Relaxed structures from a DFT study of Ti on Si's site at the C core of the basal 90° Shockley partial in SiC (P63mc)

They can include metastable forms and reference structures, such as a clean host or a free molecule. Learned potentials proposed many of the starting structures, and made any amorphous part.

The defect in the dipole's cell (C448Si447Ti, charge -2, net moment 2 μB), relaxed in r2SCAN:
896
Lattice="19.5527 -20.1928 -1.5565 17.7566 20.1928 1.5522 0 0 12.3107" pbc="T T T"
C 8.895 -5.513 -0.064
C 17.577 -17.967 -0.013
Si 19.369 -17.342 -0.005
C 19.455 -15.448 -0.008
Si 15.942 -14.799 -0.009
Si 21.244 -14.824 -0.009
C 15.973 -12.908 -0.01
C 21.286 -12.918 -0.01
Si 14.209 -12.281 -0.011
Si 19.515 -12.289 -0.01
Si 24.853 -12.302 -0.016
C 14.206 -10.408 -0.012
C 19.522 -10.396 -0.01
C 24.864 -10.39 -0.012
Si 12.431 -9.797 -0.014
Si 17.744 -9.769 -0.01
Si 23.083 -9.752 -0.01
Si 28.432 -9.757 -0.013
C 12.414 -7.927 -0.02
C 17.722 -7.876 -0.011
C 23.076 -7.841 -0.009
C 28.443 -7.827 -0.007
Si 8.886 -7.356 -0.035
Si 14.174 -7.292 -0.014
Si 19.49 -7.242 -0.009
Si 24.858 -7.195 -0.007
Si 30.236 -7.204 -0.015
C 14.137 -5.421 -0.012
C 19.438 -5.352 -0.008
C 24.83 -5.283 -0.003
C 30.262 -5.288 -0.019
Si 10.653 -4.894 -0.027
Si 5.417 -4.808 -0.02
Si 15.877 -4.754 -0.009
Si 21.202 -4.706 -0.009
Si 32.084 -4.689 -0.01
Si 26.62 -4.617 0.032
C 10.679 -3.076 -0.03
C 5.501 -2.922 -0.014
C 15.782 -2.864 -0.002
C 21.088 -2.811 -0.011
C 32.165 -2.785 -0.015
Si 13.991 -2.264 0.001
Si 3.802 -2.232 0.013
Si 19.266 -2.199 -0.006
Si 24.643 -2.115 0.013
Si 30.377 -2.108 -0.027
C 13.786 -0.377 0.022
C 19.056 -0.315 -0.004
C 36.013 -0.306 -0.004
C 26.565 -2.684 0.091
C 4.065 -0.34 0.071
Si 11.956 0.186 0.064
Si 5.958 0.257 0.116
Si 27.169 0.535 0.371
Ti 9.195 0.23 1.071
C 8.103 -3.02 1.357
Si 25.079 0.532 1.404
C 20.229 -17.979 1.535
Si 22.036 -17.362 1.539
C 22.118 -15.462 1.533
C 16.807 -15.434 1.529
Si 18.585 -14.812 1.529
Si 23.919 -14.844 1.528
C 13.327 -12.888 1.529
C 18.627 -12.914 1.529
C 23.955 -12.93 1.526
Si 16.86 -12.286 1.528
Si 22.18 -12.293 1.528
C 11.55 -10.418 1.526
C 16.862 -10.402 1.527
C 22.191 -10.39 1.529
C 27.539 -10.399 1.526
Si 9.774 -9.813 1.524
Si 15.086 -9.783 1.527
Si 20.409 -9.761 1.529
Si 25.76 -9.749 1.528
C 9.767 -7.951 1.512
C 15.066 -7.901 1.525
C 20.392 -7.861 1.53
C 25.762 -7.826 1.531
Si 11.532 -7.332 1.524
Si 16.825 -7.26 1.528
Si 22.167 -7.224 1.53
Si 27.55 -7.185 1.536
C 6.267 -5.454 1.515
C 11.514 -5.478 1.526
C 16.776 -5.376 1.53
C 22.12 -5.329 1.531
C 27.558 -5.266 1.548
Si 8.044 -4.868 1.455
Si 13.249 -4.8 1.526
Si 18.527 -4.728 1.531
Si 23.893 -4.674 1.534
Si 29.386 -4.655 1.534
C 2.896 -2.868 1.543
C 13.183 -2.925 1.537
C 18.416 -2.836 1.533
C 23.777 -2.78 1.536
C 29.455 -2.759 1.534
Si 6.409 -2.343 1.52
Si 11.407 -2.331 1.514
Si 16.61 -2.22 1.539
Si 21.939 -2.175 1.533
Si 33.12 -2.174 1.529
C 21.692 -0.293 1.53
C 33.362 -0.284 1.502
Si 19.891 0.326 1.539
Si 35.163 0.336 1.524
Si 29.928 0.394 1.526
C 14.369 2.169 1.549
C 19.721 2.219 1.541
C 8.869 2.27 1.467
Si 10.688 2.75 1.533
Si 5.173 2.804 1.548
Si 16.138 2.814 1.544
Si 21.464 2.863 1.539
Si 31.858 2.89 1.543
C 5.245 4.708 1.541
C 10.681 4.674 1.536
C 16.06 4.707 1.543
C 21.393 4.748 1.545
C 31.922 4.776 1.544
Si 7.051 5.326 1.519
Si 12.456 5.313 1.542
Si 17.83 5.35 1.543
Si 28.426 5.452 1.548
C 7.075 7.248 1.531
C 12.443 7.229 1.543
C 17.795 7.247 1.544
C 23.117 7.28 1.548
C 28.426 7.316 1.543
Si 10.653 7.857 1.54
Si 16.008 7.865 1.544
Si 21.34 7.885 1.545
Si 26.651 7.911 1.549
C 10.658 9.777 1.544
C 16.006 9.762 1.545
C 21.329 9.763 1.544
C 26.644 9.77 1.539
Si 14.228 10.401 1.545
Si 19.558 10.395 1.544
Si 24.869 10.38 1.541
C 24.868 12.246 1.535
C 14.253 12.308 1.548
C 19.574 12.286 1.546
Si 16.042 12.929 1.548
Si 21.351 12.9 1.543
C 21.395 14.781 1.544
Si 27.662 -2.092 1.608
C 11.166 -0.503 1.567
C 1.349 -0.315 1.552
C 16.392 -0.336 1.556
Si 3.161 0.308 1.569
Si 14.558 0.272 1.579
C 3.347 2.199 1.554
C 30.082 2.286 1.558
C 24.908 2.384 1.551
Si 26.662 2.988 1.603
C 26.664 4.843 1.574
Si 23.144 5.401 1.551
C 16.099 14.822 1.55
Si 17.896 15.45 1.551
C 18.008 17.345 1.557
Si 16.26 17.995 1.554
C 28.156 -0.24 1.737
C 6.798 -0.503 1.758
C 8.284 -0.587 2.629
Si 8.825 -2.364 2.923
Si 8.885 -7.343 3.045
C 8.882 -5.488 3.022
Si 10.624 -4.841 3.049
Si 24.684 -2.119 3.045
C 30.821 -0.251 3.016
C 24.409 -0.237 3.001
Si 22.553 0.359 3.049
Si 7.917 2.775 2.991
C 17.573 -17.966 3.067
Si 19.364 -17.342 3.07
C 19.452 -15.448 3.07
Si 15.951 -14.788 3.068
Si 21.241 -14.822 3.07
C 15.979 -12.901 3.068
C 21.285 -12.917 3.067
Si 14.211 -12.283 3.069
Si 19.514 -12.289 3.068
Si 24.853 -12.302 3.064
C 14.208 -10.411 3.067
C 19.521 -10.396 3.068
C 24.865 -10.39 3.067
Si 12.434 -9.802 3.064
Si 17.743 -9.77 3.067
Si 23.084 -9.752 3.068
Si 28.433 -9.755 3.067
C 12.421 -7.936 3.059
C 17.721 -7.877 3.067
C 23.076 -7.841 3.069
C 28.443 -7.826 3.076
Si 14.175 -7.291 3.063
Si 19.489 -7.243 3.068
Si 24.859 -7.196 3.07
Si 30.236 -7.204 3.077
C 14.138 -5.419 3.064
C 19.437 -5.353 3.07
C 24.833 -5.286 3.07
C 30.264 -5.288 3.085
Si 5.422 -4.808 3.063
Si 15.875 -4.751 3.069
Si 21.2 -4.708 3.07
Si 32.09 -4.698 3.075
Si 26.623 -4.619 3.077
C 10.587 -2.962 3.056
C 5.515 -2.927 3.067
C 15.774 -2.86 3.076
C 21.082 -2.816 3.07
C 32.184 -2.804 3.08
C 26.573 -2.687 3.079
Si 13.977 -2.254 3.078
Si 3.801 -2.24 3.079
Si 19.263 -2.2 3.073
Si 30.415 -2.112 3.071
C 13.697 -0.374 3.135
C 3.987 -0.344 3.108
C 19.046 -0.317 3.071
C 36.001 -0.303 3.076
Si 11.775 0.191 3.141
Si 0.507 0.324 3.094
Si 5.788 0.257 3.15
Si 17.242 0.307 3.082
Si 32.565 0.36 3.052
C 11.637 2.106 3.082
C 6.055 2.152 3.079
C 17.064 2.201 3.08
C 22.351 2.246 3.08
C 32.709 2.253 3.077
C 27.524 2.373 3.148
Si 13.428 2.768 3.087
Si 18.817 2.84 3.077
Si 24.068 2.927 3.101
Si 34.487 2.869 3.078
Si 29.276 2.993 3.093
C 7.934 4.691 3.057
C 13.367 4.675 3.081
C 18.736 4.728 3.08
C 24.028 4.799 3.101
C 29.3 4.846 3.083
Si 9.748 5.288 3.07
Si 15.146 5.327 3.083
Si 20.496 5.371 3.082
Si 25.782 5.44 3.107
Si 31.072 5.431 3.083
C 9.757 7.22 3.079
C 15.119 7.235 3.083
C 20.461 7.26 3.083
C 25.769 7.306 3.091
Si 7.976 7.871 3.076
Si 13.33 7.858 3.083
Si 18.68 7.876 3.082
Si 23.994 7.901 3.086
Si 29.312 7.913 3.083
C 13.332 9.768 3.085
C 18.672 9.763 3.083
C 23.984 9.766 3.08
Si 11.552 10.42 3.084
Si 16.898 10.397 3.083
Si 22.213 10.391 3.081
C 11.57 12.345 3.087
C 16.921 12.296 3.086
C 22.221 12.27 3.081
Si 18.703 12.919 3.085
Si 23.996 12.872 3.074
Si 13.368 12.951 3.086
C 18.758 14.808 3.088
C 13.414 14.85 3.087
Si 20.546 15.432 3.086
Si 15.225 15.466 3.088
C 15.331 17.363 3.09
Si 18.918 17.983 3.096
Si 27.878 0.562 3.444
Si 8.335 0.222 4.335
C 8.065 -3.025 4.511
Si 29.969 0.536 4.473
C 8.775 2.098 4.518
C 20.226 -17.977 4.609
Si 22.034 -17.356 4.615
C 22.115 -15.46 4.608
C 16.805 -15.437 4.608
Si 18.585 -14.811 4.609
Si 23.914 -14.846 4.603
C 13.324 -12.896 4.608
C 18.626 -12.914 4.608
C 23.953 -12.931 4.602
Si 16.86 -12.285 4.608
Si 22.179 -12.293 4.606
C 11.551 -10.418 4.604
C 16.861 -10.401 4.607
C 22.191 -10.391 4.606
C 27.539 -10.4 4.604
Si 9.775 -9.813 4.599
Si 15.086 -9.78 4.605
Si 20.41 -9.761 4.607
Si 25.76 -9.748 4.606
C 9.767 -7.952 4.585
C 15.065 -7.898 4.604
C 20.394 -7.86 4.607
C 25.761 -7.825 4.609
Si 11.531 -7.33 4.59
Si 16.825 -7.26 4.606
Si 22.17 -7.221 4.608
Si 27.546 -7.176 4.614
C 6.26 -5.465 4.597
C 11.513 -5.471 4.583
C 16.775 -5.375 4.608
C 22.127 -5.324 4.608
C 27.536 -5.242 4.626
Si 8.027 -4.873 4.563
Si 13.25 -4.804 4.601
Si 18.527 -4.728 4.609
Si 23.904 -4.667 4.607
Si 29.341 -4.605 4.61
C 2.898 -2.863 4.619
C 13.186 -2.926 4.611
C 18.414 -2.836 4.612
C 23.811 -2.765 4.599
C 29.339 -2.632 4.606
Si 11.415 -2.373 4.619
Si 6.392 -2.289 4.612
Si 16.611 -2.22 4.613
Si 21.951 -2.173 4.602
Si 33.13 -2.174 4.61
C 1.361 -0.316 4.64
C 16.406 -0.334 4.621
C 21.693 -0.293 4.579
C 33.361 -0.284 4.608
Si 14.587 0.279 4.63
Si 19.891 0.326 4.599
Si 35.161 0.338 4.619
Si 25.117 0.386 4.6
C 3.36 2.194 4.639
C 14.389 2.175 4.62
C 19.716 2.219 4.615
C 24.955 2.284 4.632
C 30.14 2.386 4.621
Si 10.666 2.678 4.597
Si 5.193 2.792 4.637
Si 16.15 2.819 4.618
Si 21.458 2.863 4.616
Si 31.892 2.933 4.619
C 10.648 4.622 4.613
C 5.249 4.7 4.624
C 16.067 4.711 4.62
C 21.39 4.749 4.621
C 26.662 4.83 4.65
C 31.941 4.805 4.62
Si 7.054 5.319 4.603
Si 12.443 5.291 4.617
Si 17.834 5.353 4.62
Si 23.138 5.414 4.627
Si 28.427 5.442 4.632
C 7.076 7.244 4.616
C 12.433 7.216 4.62
C 17.797 7.249 4.621
C 23.113 7.288 4.625
C 28.426 7.31 4.624
Si 10.65 7.857 4.618
Si 16.01 7.867 4.621
Si 21.338 7.889 4.622
Si 26.652 7.91 4.627
C 10.658 9.777 4.622
C 16.007 9.763 4.622
C 21.328 9.765 4.62
C 26.644 9.768 4.617
Si 14.229 10.403 4.622
Si 19.558 10.396 4.622
Si 24.87 10.382 4.617
C 14.253 12.311 4.624
C 19.574 12.286 4.623
C 24.869 12.251 4.612
Si 16.042 12.93 4.624
Si 21.351 12.901 4.621
C 16.099 14.824 4.626
C 21.397 14.782 4.622
Si 17.896 15.452 4.627
C 18.007 17.349 4.633
Si 16.257 17.996 4.63
Si 27.382 -2.064 4.674
C 6.577 -0.389 4.712
Si 3.183 0.302 4.665
Si 26.668 2.97 4.675
C 11.017 -0.544 4.824
C 26.892 -0.233 4.799
C 9.483 -0.557 5.531
Si 8.976 -2.391 5.98
C 17.576 -17.967 6.143
C 19.453 -15.449 6.147
Si 15.941 -14.799 6.146
Si 21.241 -14.824 6.147
C 15.973 -12.908 6.145
C 21.285 -12.918 6.145
Si 14.208 -12.281 6.145
Si 19.514 -12.289 6.146
Si 24.853 -12.305 6.14
C 14.206 -10.408 6.143
C 19.522 -10.396 6.145
C 24.865 -10.392 6.144
Si 12.431 -9.797 6.142
Si 17.744 -9.768 6.145
Si 23.084 -9.753 6.145
Si 28.434 -9.755 6.143
C 12.415 -7.926 6.137
C 17.723 -7.876 6.144
C 23.076 -7.841 6.147
C 28.444 -7.826 6.148
Si 8.886 -7.358 6.123
Si 14.173 -7.288 6.142
Si 19.491 -7.242 6.146
Si 24.858 -7.195 6.148
Si 30.236 -7.204 6.14
C 8.894 -5.513 6.098
C 14.134 -5.413 6.145
C 19.439 -5.352 6.146
C 30.263 -5.288 6.136
Si 10.648 -4.893 6.135
Si 5.413 -4.81 6.134
Si 15.876 -4.752 6.147
Si 21.203 -4.706 6.146
Si 32.084 -4.689 6.145
C 10.657 -3.064 6.144
C 5.491 -2.927 6.134
C 21.089 -2.811 6.143
C 32.165 -2.785 6.14
Si 19.268 -2.199 6.147
Si 30.377 -2.108 6.128
C 19.059 -0.314 6.15
C 24.232 -0.261 6.104
C 30.642 -0.218 6.081
Si 22.488 0.35 6.129
Si 32.499 0.371 6.127
C 11.681 2.118 6.14
Si 7.943 2.731 6.103
C 7.95 4.658 6.136
Si 9.753 5.283 6.149
Si 19.368 -17.342 6.15
C 24.83 -5.283 6.153
Si 26.62 -4.616 6.187
C 15.778 -2.862 6.153
C 26.565 -2.684 6.247
Si 13.989 -2.258 6.153
Si 3.793 -2.234 6.167
Si 24.643 -2.115 6.168
C 13.786 -0.371 6.176
C 4.04 -0.342 6.231
C 36.013 -0.306 6.151
Si 11.984 0.221 6.209
Si 0.5 0.324 6.168
Si 17.242 0.308 6.16
C 6.087 2.151 6.192
C 17.064 2.201 6.16
C 22.342 2.245 6.151
C 32.697 2.253 6.156
C 27.514 2.352 6.227
Si 13.455 2.788 6.151
Si 18.819 2.838 6.157
Si 24.062 2.931 6.154
Si 29.27 2.944 6.176
Si 34.48 2.863 6.159
C 13.377 4.686 6.156
C 18.737 4.727 6.159
C 24.026 4.8 6.159
C 29.293 4.816 6.169
Si 15.153 5.333 6.157
Si 20.497 5.37 6.161
Si 25.782 5.439 6.181
Si 31.065 5.418 6.161
C 9.757 7.216 6.155
C 15.121 7.238 6.159
C 20.461 7.26 6.161
C 25.768 7.305 6.168
Si 7.976 7.871 6.153
Si 13.331 7.857 6.157
Si 18.681 7.876 6.16
Si 23.993 7.9 6.163
Si 29.312 7.914 6.16
C 13.333 9.765 6.16
C 18.672 9.763 6.161
C 23.983 9.766 6.158
Si 11.555 10.415 6.161
Si 16.898 10.397 6.161
Si 22.212 10.389 6.159
C 11.576 12.334 6.165
C 16.921 12.296 6.163
C 22.218 12.268 6.159
Si 13.371 12.948 6.165
Si 18.703 12.919 6.162
Si 23.994 12.866 6.153
C 13.42 14.847 6.169
C 18.758 14.809 6.164
Si 20.546 15.434 6.163
Si 15.228 15.466 6.167
C 15.337 17.363 6.17
Si 18.919 17.982 6.174
Si 5.912 0.252 6.288
Si 27.169 0.535 6.527
Si 9.41 0.203 7.352
C 8.076 -3.027 7.529
Si 8.035 -4.874 7.617
Si 25.079 0.532 7.559
C 8.964 2.101 7.577
C 20.227 -17.979 7.69
Si 22.033 -17.362 7.694
C 22.116 -15.462 7.687
C 16.806 -15.434 7.684
Si 18.585 -14.813 7.684
Si 23.916 -14.845 7.682
C 13.327 -12.888 7.684
C 18.626 -12.914 7.684
C 23.953 -12.931 7.68
Si 16.86 -12.286 7.683
Si 22.179 -12.293 7.683
C 11.55 -10.419 7.681
C 16.862 -10.402 7.682
C 22.191 -10.39 7.684
C 27.54 -10.4 7.68
Si 9.774 -9.814 7.679
Si 15.086 -9.782 7.682
Si 20.409 -9.761 7.684
Si 25.76 -9.75 7.683
C 9.768 -7.952 7.667
C 15.067 -7.901 7.679
C 20.392 -7.861 7.685
C 25.762 -7.827 7.686
Si 11.532 -7.331 7.68
Si 16.826 -7.26 7.683
Si 22.168 -7.224 7.685
Si 27.55 -7.185 7.691
C 6.259 -5.458 7.671
C 11.513 -5.473 7.683
C 16.777 -5.376 7.684
C 22.12 -5.329 7.686
C 27.558 -5.265 7.703
Si 13.245 -4.793 7.683
Si 18.529 -4.728 7.685
Si 23.893 -4.674 7.689
Si 29.386 -4.655 7.689
C 2.89 -2.871 7.698
C 13.174 -2.904 7.693
C 18.418 -2.836 7.686
C 23.777 -2.78 7.691
C 29.455 -2.759 7.69
Si 6.376 -2.358 7.679
Si 11.397 -2.317 7.678
Si 16.615 -2.22 7.691
Si 21.94 -2.175 7.687
Si 33.12 -2.174 7.684
C 11.163 -0.427 7.736
C 1.34 -0.316 7.71
C 16.401 -0.334 7.705
C 21.692 -0.293 7.685
C 33.362 -0.284 7.657
Si 3.148 0.307 7.73
Si 14.579 0.28 7.727
Si 19.892 0.326 7.694
Si 35.163 0.336 7.68
Si 29.928 0.394 7.681
C 3.347 2.197 7.711
C 14.379 2.175 7.703
C 19.72 2.219 7.697
C 30.082 2.286 7.714
C 24.908 2.384 7.706
Si 5.176 2.802 7.705
Si 10.748 2.753 7.675
Si 16.146 2.818 7.699
Si 21.464 2.863 7.695
Si 31.858 2.89 7.698
C 5.243 4.706 7.698
C 10.684 4.661 7.69
C 16.064 4.71 7.698
C 21.393 4.748 7.7
C 26.664 4.843 7.729
C 31.922 4.776 7.7
Si 7.052 5.313 7.673
Si 12.463 5.312 7.696
Si 17.832 5.352 7.698
Si 23.144 5.401 7.707
Si 28.426 5.452 7.704
C 7.077 7.239 7.687
C 12.442 7.226 7.698
C 17.796 7.248 7.699
C 23.117 7.28 7.703
C 28.426 7.316 7.699
Si 10.652 7.854 7.696
Si 16.01 7.867 7.699
Si 21.34 7.885 7.7
Si 26.651 7.911 7.704
C 10.658 9.775 7.699
C 16.007 9.763 7.7
C 21.329 9.763 7.698
C 26.644 9.77 7.694
Si 14.229 10.4 7.701
Si 19.558 10.395 7.699
Si 24.868 10.38 7.696
C 24.867 12.246 7.691
C 14.253 12.308 7.703
C 19.573 12.285 7.701
Si 16.042 12.929 7.703
Si 21.35 12.9 7.698
C 16.099 14.822 7.705
C 21.392 14.78 7.699
Si 17.896 15.45 7.705
C 18.008 17.345 7.71
Si 16.26 17.995 7.708
Si 27.662 -2.092 7.763
Si 26.661 2.988 7.758
C 6.727 -0.518 7.898
C 28.156 -0.24 7.893
C 8.242 -0.517 8.585
Si 8.81 -2.338 9.081
Si 7.937 2.721 9.142
C 17.572 -17.966 9.223
Si 19.364 -17.342 9.225
C 19.452 -15.448 9.225
Si 15.951 -14.788 9.223
Si 21.241 -14.822 9.225
C 15.98 -12.902 9.224
C 21.284 -12.917 9.222
Si 14.211 -12.284 9.224
Si 19.514 -12.289 9.223
Si 24.853 -12.304 9.216
C 14.209 -10.411 9.222
C 19.521 -10.396 9.223
C 24.865 -10.39 9.221
Si 12.434 -9.802 9.219
Si 17.743 -9.77 9.222
Si 23.084 -9.753 9.223
Si 28.433 -9.756 9.222
C 12.422 -7.937 9.213
C 17.722 -7.877 9.222
C 23.076 -7.841 9.224
C 28.443 -7.827 9.231
Si 8.886 -7.345 9.201
Si 14.176 -7.291 9.216
Si 19.489 -7.243 9.223
Si 24.859 -7.196 9.225
Si 30.236 -7.204 9.232
C 8.881 -5.491 9.175
C 14.141 -5.418 9.214
C 19.437 -5.353 9.225
C 24.833 -5.287 9.225
C 30.264 -5.288 9.241
Si 5.413 -4.818 9.221
Si 10.619 -4.836 9.202
Si 15.878 -4.752 9.222
Si 21.2 -4.708 9.225
Si 32.09 -4.698 9.231
Si 26.623 -4.619 9.232
C 5.497 -2.941 9.228
C 10.577 -2.948 9.203
C 15.783 -2.86 9.226
C 21.082 -2.816 9.225
C 32.184 -2.804 9.235
C 26.573 -2.687 9.235
Si 13.992 -2.255 9.233
Si 3.789 -2.245 9.238
Si 19.265 -2.201 9.228
Si 24.684 -2.119 9.2
Si 30.415 -2.112 9.226
C 19.047 -0.317 9.226
C 30.821 -0.251 9.171
C 35.999 -0.303 9.233
C 24.408 -0.237 9.157
Si 17.245 0.307 9.238
Si 22.552 0.359 9.204
Si 32.565 0.36 9.208
C 6.062 2.135 9.228
C 11.66 2.11 9.242
C 17.063 2.201 9.238
C 22.351 2.246 9.236
C 32.709 2.253 9.232
Si 13.443 2.775 9.246
Si 18.817 2.84 9.234
Si 34.487 2.869 9.234
Si 29.276 2.993 9.248
C 7.948 4.65 9.188
C 13.372 4.678 9.237
C 18.737 4.728 9.236
C 29.3 4.846 9.239
Si 9.753 5.277 9.226
Si 15.15 5.33 9.239
Si 20.496 5.371 9.238
Si 31.072 5.431 9.238
C 9.756 7.212 9.233
C 15.12 7.236 9.238
C 20.461 7.26 9.238
C 25.769 7.306 9.247
Si 7.977 7.87 9.227
Si 13.33 7.857 9.239
Si 18.68 7.875 9.238
Si 23.993 7.9 9.241
Si 29.312 7.912 9.238
C 13.332 9.766 9.24
C 18.672 9.763 9.238
C 23.983 9.766 9.235
Si 11.553 10.42 9.239
Si 16.898 10.397 9.239
Si 22.212 10.389 9.237
C 11.57 12.345 9.242
C 16.92 12.295 9.241
C 22.218 12.268 9.236
Si 18.701 12.918 9.24
Si 23.993 12.868 9.229
Si 13.368 12.951 9.241
C 18.756 14.806 9.243
C 13.414 14.85 9.242
Si 20.543 15.429 9.241
Si 15.225 15.466 9.244
C 15.331 17.363 9.245
C 13.73 -0.373 9.276
C 3.973 -0.349 9.27
Si 5.77 0.24 9.303
Si 11.861 0.198 9.32
Si 0.503 0.324 9.253
C 27.524 2.373 9.304
Si 24.068 2.927 9.256
C 24.028 4.798 9.256
Si 25.782 5.44 9.263
Si 18.914 17.982 9.252
Si 27.878 0.562 9.599
Si 8.364 0.194 10.405
C 8.048 -3.034 10.648
Si 29.969 0.536 10.628
C 9.768 -7.954 10.739
Si 11.532 -7.33 10.742
C 11.516 -5.472 10.73
Si 8.021 -4.877 10.711
C 21.692 -0.294 10.735
C 8.784 2.086 10.68
Si 7.055 5.314 10.741
C 20.227 -17.977 10.764
Si 22.035 -17.355 10.769
C 22.117 -15.459 10.762
C 16.805 -15.437 10.763
Si 18.586 -14.811 10.765
Si 23.917 -14.846 10.756
C 13.324 -12.896 10.763
C 18.626 -12.913 10.763
C 23.955 -12.931 10.755
Si 16.86 -12.285 10.763
Si 22.18 -12.294 10.76
C 11.551 -10.418 10.758
C 16.862 -10.401 10.762
C 22.191 -10.391 10.762
C 27.538 -10.401 10.757
Si 9.775 -9.814 10.754
Si 15.086 -9.781 10.76
Si 20.41 -9.761 10.762
Si 25.76 -9.748 10.761
C 15.065 -7.899 10.757
C 20.394 -7.859 10.762
C 25.761 -7.824 10.764
Si 16.825 -7.26 10.761
Si 22.17 -7.221 10.763
Si 27.545 -7.176 10.77
C 6.256 -5.472 10.753
C 16.776 -5.376 10.762
C 22.126 -5.324 10.764
C 27.536 -5.242 10.782
Si 13.258 -4.811 10.754
Si 18.528 -4.728 10.764
Si 23.904 -4.667 10.763
Si 29.341 -4.605 10.766
C 2.896 -2.865 10.78
C 13.209 -2.941 10.757
C 18.416 -2.836 10.766
C 23.811 -2.765 10.755
C 29.339 -2.632 10.762
Si 11.447 -2.381 10.758
Si 6.386 -2.303 10.765
Si 16.614 -2.221 10.77
Si 21.95 -2.173 10.758
Si 33.13 -2.174 10.766
Si 27.382 -2.064 10.829
C 6.614 -0.41 10.841
C 1.36 -0.317 10.799
C 16.409 -0.336 10.776
C 33.361 -0.284 10.764
Si 3.182 0.302 10.824
Si 14.592 0.277 10.794
Si 19.889 0.325 10.756
Si 35.16 0.338 10.776
Si 25.117 0.386 10.756
C 3.359 2.193 10.79
C 14.383 2.173 10.783
C 19.715 2.218 10.771
C 24.955 2.284 10.788
C 30.14 2.386 10.776
Si 10.669 2.672 10.759
Si 5.192 2.788 10.787
Si 16.147 2.817 10.779
Si 21.457 2.863 10.772
Si 31.892 2.933 10.775
Si 26.668 2.97 10.83
C 10.648 4.618 10.769
C 5.25 4.697 10.772
C 16.065 4.709 10.776
C 21.39 4.749 10.777
C 26.662 4.83 10.805
C 31.941 4.804 10.775
Si 12.442 5.289 10.775
Si 17.833 5.352 10.776
Si 23.138 5.413 10.783
Si 28.427 5.442 10.787
C 7.076 7.24 10.759
C 12.434 7.214 10.775
C 17.797 7.248 10.777
C 23.113 7.287 10.78
C 28.426 7.31 10.779
Si 10.65 7.855 10.773
Si 16.01 7.866 10.777
Si 21.338 7.888 10.778
Si 26.652 7.909 10.782
C 10.658 9.776 10.776
C 16.006 9.763 10.778
C 21.327 9.764 10.776
C 26.644 9.768 10.772
Si 14.229 10.403 10.778
Si 19.557 10.395 10.777
Si 24.869 10.381 10.773
C 24.868 12.249 10.767
C 14.253 12.311 10.78
C 19.572 12.284 10.778
Si 16.042 12.93 10.78
Si 21.348 12.898 10.776
C 16.098 14.823 10.782
C 21.39 14.777 10.777
Si 17.895 15.452 10.783
C 18.006 17.348 10.79
Si 16.256 17.996 10.787
C 11.112 -0.557 10.905
C 26.892 -0.233 10.954
C 9.592 -0.656 11.406
Si 9.013 -2.367 12.078
C 30.642 -0.218 12.236
C 24.232 -0.261 12.259
Si 0.501 0.325 12.324
Si 17.237 0.306 12.32
Si 22.488 0.35 12.284
Si 32.499 0.371 12.282
C 11.645 2.101 12.311
C 6.08 2.155 12.338
C 17.061 2.199 12.318
C 22.342 2.245 12.307
C 32.697 2.253 12.312
Si 7.92 2.771 12.268
Si 13.432 2.775 12.315
Si 18.817 2.837 12.314
Si 24.063 2.931 12.31
Si 29.27 2.944 12.331
Si 34.48 2.863 12.314
C 7.94 4.689 12.273
C 13.369 4.678 12.314
C 18.736 4.726 12.315
C 24.026 4.8 12.315
C 29.293 4.816 12.325
Si 9.752 5.288 12.305
Si 15.147 5.328 12.313
Si 20.496 5.369 12.316
Si 25.782 5.439 12.337
Si 31.065 5.418 12.316
C 9.758 7.22 12.31
C 15.12 7.235 12.314
C 20.461 7.259 12.317
C 25.768 7.305 12.323
Si 7.976 7.87 12.304
Si 13.33 7.857 12.313
Si 18.68 7.875 12.316
Si 23.993 7.9 12.319
Si 29.312 7.913 12.315
C 13.333 9.765 12.315
C 18.672 9.762 12.317
C 23.983 9.766 12.313
Si 11.555 10.415 12.316
Si 16.898 10.397 12.317
Si 22.211 10.388 12.314
C 11.576 12.334 12.32
C 16.92 12.296 12.319
C 22.217 12.265 12.314
Si 13.37 12.948 12.321
Si 18.702 12.919 12.318
Si 23.992 12.862 12.309
C 13.42 14.847 12.324
C 18.757 14.808 12.321
Si 20.545 15.432 12.32
Si 15.228 15.466 12.323
C 15.337 17.362 12.326
Si 18.918 17.982 12.333
C 27.514 2.352 12.382
